Relaxed structures: I-4 ZnIn2Se4(100) on Fd-3m MgAl2O4(100)

1 cell of ZnIn2Se4(100) on 2 of MgAl2O4(100), with [010] along [011]; the film is strained by −0.1% and −1.3% in the plane and +1.0% along its normal. The learned potential PET-MAD placed the film on the substrate, for up to three pairs of terminations. DFT then relaxed up to 6 Å on each side of the interface, with the rest of the substrate held and the rest of the film rigid, and the same atoms of each slab alone.

The interface (36 Al, 16 In, 18 Mg, 72 O, 32 Se and 8 Zn atoms), relaxed in r2SCAN+rVV10:
182
Lattice="5.7005 0 0 0 11.401 0 0 0 56" pbc="T T F"
O 1.285 3.203 6.787
O 1.285 8.903 6.787
O 4.088 4.568 7.335
O 4.088 10.269 7.335
Al 5.66 3.941 7.42
Al 5.66 9.642 7.42
Mg 2.751 3.095 7.958
Mg 2.751 8.796 7.958
O 5.614 1.124 9.031
O 5.614 6.825 9.031
O 2.785 1.272 9.137
Al 4.183 5.614 9.07
O 2.785 6.973 9.137
Al 4.183 11.314 9.07
O 0.094 4.374 9.161
O 0.094 10.075 9.161
Al 1.347 0.054 9.395
O 2.715 4.439 9.406
Al 1.347 5.754 9.395
O 2.715 10.139 9.406
Mg 0.008 2.702 10.201
Mg 0.008 8.403 10.201
O 4.086 0.012 11.08
O 4.086 5.713 11.08
O 1.56 0.078 11.199
Al 2.87 1.448 11.223
Al 2.835 4.282 11.244
O 1.56 5.779 11.199
Al 2.87 7.149 11.223
Al 2.835 9.983 11.244
O 1.573 2.844 11.346
O 4.125 2.849 11.324
O 1.573 8.545 11.346
O 4.125 8.55 11.324
Mg 5.639 5.698 12.246
Mg 5.639 11.399 12.246
O 2.85 1.578 13.137
O 2.85 4.122 13.137
O 2.85 7.279 13.137
O 2.85 9.823 13.137
Al 1.425 2.85 13.246
Al 4.275 2.85 13.246
Al 1.425 8.551 13.246
Al 4.275 8.551 13.246
O 0 1.578 13.354
O 0 4.122 13.354
O 0 7.279 13.354
O 0 9.823 13.354
Mg 2.85 0 14.254
Mg 2.85 5.7 14.254
O 1.272 2.85 15.153
O 4.429 2.85 15.153
O 1.272 8.551 15.153
O 4.429 8.551 15.153
Al 0 1.425 15.261
Al 0 4.275 15.261
Al 0 7.126 15.261
Al 0 9.976 15.261
O 1.272 0 15.37
O 4.429 0 15.37
O 1.272 5.7 15.37
O 4.429 5.7 15.37
Mg 2.85 2.85 16.269
Mg 2.85 8.551 16.269
O 0 1.272 17.168
O 0 4.429 17.168
O 0 6.972 17.168
O 0 10.129 17.168
Al 1.425 0 17.277
Al 4.275 0 17.277
Al 1.425 5.7 17.277
Al 4.275 5.7 17.277
O 2.85 1.272 17.385
O 2.85 4.429 17.385
O 2.85 6.972 17.385
O 2.85 10.129 17.385
Mg 0 2.85 18.284
Mg 0 8.551 18.284
O 1.578 0 19.184
O 4.122 0 19.184
O 1.578 5.7 19.184
O 4.122 5.7 19.184
Al 2.85 1.425 19.292
Al 2.85 4.275 19.292
Al 2.85 7.126 19.292
Al 2.85 9.976 19.292
O 1.578 2.85 19.4
O 4.122 2.85 19.4
O 1.578 8.551 19.4
O 4.122 8.551 19.4
Mg 5.688 0.039 20.289
Mg 0.015 5.654 20.315
O 2.821 1.561 21.204
O 2.839 4.122 21.245
O 2.886 7.275 21.199
O 2.864 9.831 21.183
Al 1.384 2.797 21.336
Al 4.24 2.841 21.348
Al 1.466 8.576 21.282
Al 4.282 8.55 21.269
O 0.009 9.814 21.331
O 5.608 1.572 21.447
O 0.062 7.297 21.353
O 0.003 4.099 21.486
Mg 3.069 5.713 22.356
Mg 2.853 11.381 22.359
O 1.219 2.701 23.184
Al 0.096 7.175 23.186
O 4.441 8.499 23.195
O 1.272 8.69 23.212
Al 5.671 10.011 23.15
O 4.325 2.886 23.368
O 4.751 5.713 23.41
O 4.471 11.308 23.353
Al 5.527 1.371 23.457
Al 5.676 4.14 23.464
O 1.257 11.369 23.512
O 1.655 6.271 23.619
Mg 2.881 7.946 24.353
Mg 2.576 3.131 24.501
O 0.889 4.239 25.073
Al 1.665 0.431 25.206
O 0.084 1.16 25.397
Al 1.415 5.832 25.375
O 2.884 1.598 25.539
O 2.943 6.366 25.893
Se 5.654 7.631 26.101
Se 2.947 10.005 26.059
In 4.34 0.859 26.865
Zn 3.993 6.406 27.465
In 1.31 9.043 27.784
Se 5.582 4.787 28.526
Se 2.686 2.098 28.633
Se 5.474 10.792 28.829
Se 2.975 7.757 29.225
Zn 1.421 0.631 30.167
In 4.211 3.372 30.245
In 1.253 6.155 30.279
Se 2.852 10.494 31.475
Se 5.429 7.775 31.62
Se 0.149 2.045 31.748
Se 2.729 4.761 31.872
In 4.227 0.559 33.121
Zn 4.229 6.251 33.121
In 1.38 9.108 33.118
Se 0.032 4.761 34.364
Se 2.605 2.047 34.491
Se 2.999 7.745 34.628
Se 5.579 10.461 34.753
Zn 1.379 0.55 36.001
In 4.231 3.408 35.999
In 1.377 6.259 36.002
Se 2.882 10.462 37.245
Se 5.456 7.747 37.372
Se 0.149 2.045 37.509
Se 2.729 4.761 37.633
In 4.227 0.559 38.882
Zn 4.229 6.251 38.882
In 1.38 9.108 38.879
Se 0.032 4.761 40.125
Se 2.605 2.047 40.252
Se 2.999 7.745 40.389
Se 5.579 10.461 40.514
Zn 1.379 0.55 41.763
In 4.231 3.408 41.76
In 1.377 6.259 41.763
Se 2.882 10.462 43.006
Se 5.456 7.747 43.133
Se 0.149 2.045 43.27
Se 2.729 4.761 43.394
In 4.211 0.558 44.646
Zn 4.246 6.268 44.64
In 1.37 9.114 44.634
Se 5.562 4.653 45.932
Se 2.696 2.123 46.035
Se 3 7.773 46.17
Se 5.574 10.444 46.287
In 1.737 5.772 47.19
Zn 1.036 0.936 47.275
In 4.249 3.27 47.879
Se 0.075 1.791 49.194
Se 2.87 4.959 49.241

The strained slab of I-4 ZnIn2Se4(100) alone (16 In, 32 Se and 8 Zn atoms), relaxed in r2SCAN+rVV10:
56
Lattice="5.7005 0 0 0 11.401 0 0 0 38.4" pbc="T T F"
Se 5.533 7.472 7.441
Se 2.744 10.651 7.397
In 1.356 8.968 8.733
Zn 4.562 6.666 9.379
In 3.875 0.05 9.452
Se 0.025 4.754 10.353
Se 2.616 2.062 10.466
Se 2.898 7.846 10.614
Se 0.057 10.348 10.706
Zn 1.361 0.566 12
In 4.238 3.409 12.003
In 1.395 6.261 11.995
Se 2.884 10.46 13.244
Se 5.451 7.744 13.371
Se 0.147 2.039 13.508
Se 2.727 4.756 13.632
In 4.226 0.553 14.882
Zn 4.228 6.245 14.881
In 1.379 9.103 14.879
Se 0.03 4.756 16.124
Se 2.604 2.042 16.251
Se 2.998 7.74 16.389
Se 5.577 10.456 16.513
Zn 1.377 0.545 17.762
In 4.229 3.402 17.759
In 1.376 6.254 17.762
Se 2.88 10.456 19.005
Se 5.454 7.742 19.132
Se 0.147 2.039 19.269
Se 2.727 4.756 19.393
In 4.226 0.553 20.643
Zn 4.228 6.245 20.642
In 1.379 9.103 20.64
Se 0.03 4.756 21.885
Se 2.604 2.042 22.012
Se 2.998 7.74 22.15
Se 5.577 10.456 22.274
Zn 1.377 0.545 23.523
In 4.229 3.402 23.52
In 1.376 6.254 23.523
Se 2.88 10.456 24.766
Se 5.454 7.742 24.893
Se 0.147 2.039 25.03
Se 2.727 4.756 25.154
In 4.209 0.553 26.407
Zn 4.245 6.263 26.4
In 1.369 9.109 26.394
Se 5.561 4.647 27.692
Se 2.694 2.117 27.795
Se 2.998 7.768 27.93
Se 5.573 10.438 28.047
Zn 1.035 0.931 29.035
In 1.736 5.767 28.95
In 4.247 3.265 29.639
Se 0.074 1.785 30.954
Se 2.869 4.954 31.002
